Relaxed surfaces of MgHgCd2S4 (I-42m)

Miller indices refer to the conventional cell with roughly a = 5.8 Å, c = 11.7 Å. A slab's termination, or an adsorbate's site, needn't be the most stable one. Unless it was free, the lattice is the bulk crystal's, which may come from another functional.

A (114) slab (10 Cd, 5 Hg, 5 Mg and 20 S atoms), relaxed in r2SCAN with the first 16 atoms held:
40
Lattice="8.2395 0 0 4.1198 10.1028 0 0 0 25.1941" pbc="T T F"
Hg 4.12 0.023 10.787
Mg 8.24 0.023 10.787
S 4.12 7.677 10.765
S 8.24 7.554 10.852
S 1.984 0.853 11.958
S 6.255 0.853 11.958
Cd 2.06 3.394 11.979
Cd 6.18 3.394 11.979
S 8.24 4.317 13.149
S 4.12 4.194 13.236
Hg 4.12 6.766 13.171
Mg 8.24 6.766 13.171
S 6.255 7.596 14.342
S 10.224 7.596 14.342
Cd 2.06 0.034 14.363
Cd 6.18 0.034 14.363
S 6.119 7.538 7.105
S 10.217 7.473 7.12
Cd 8.157 8.849 7.429
Cd 3.978 8.801 7.465
S 4.634 0.932 8.416
S 0.604 0.835 8.502
Hg 7.321 2.593 8.812
Mg 3.68 3.039 8.882
S 5.758 4.235 9.545
Cd 10.296 6.667 9.523
Cd 6.2 6.835 9.508
S 1.757 4.167 9.589
S 4.122 0.877 15.563
Mg 4.108 3.449 15.617
Hg 8.21 3.568 15.629
S 8.239 0.593 15.671
Mg 4.122 8.298 15.798
S 2.093 3.756 16.88
S 6.108 3.753 16.905
Hg 8.238 9.178 17.086
Cd 6.141 6.127 17.417
Cd 10.325 6.126 17.41
S 4.111 7.43 17.972
S 8.234 7.245 18.364
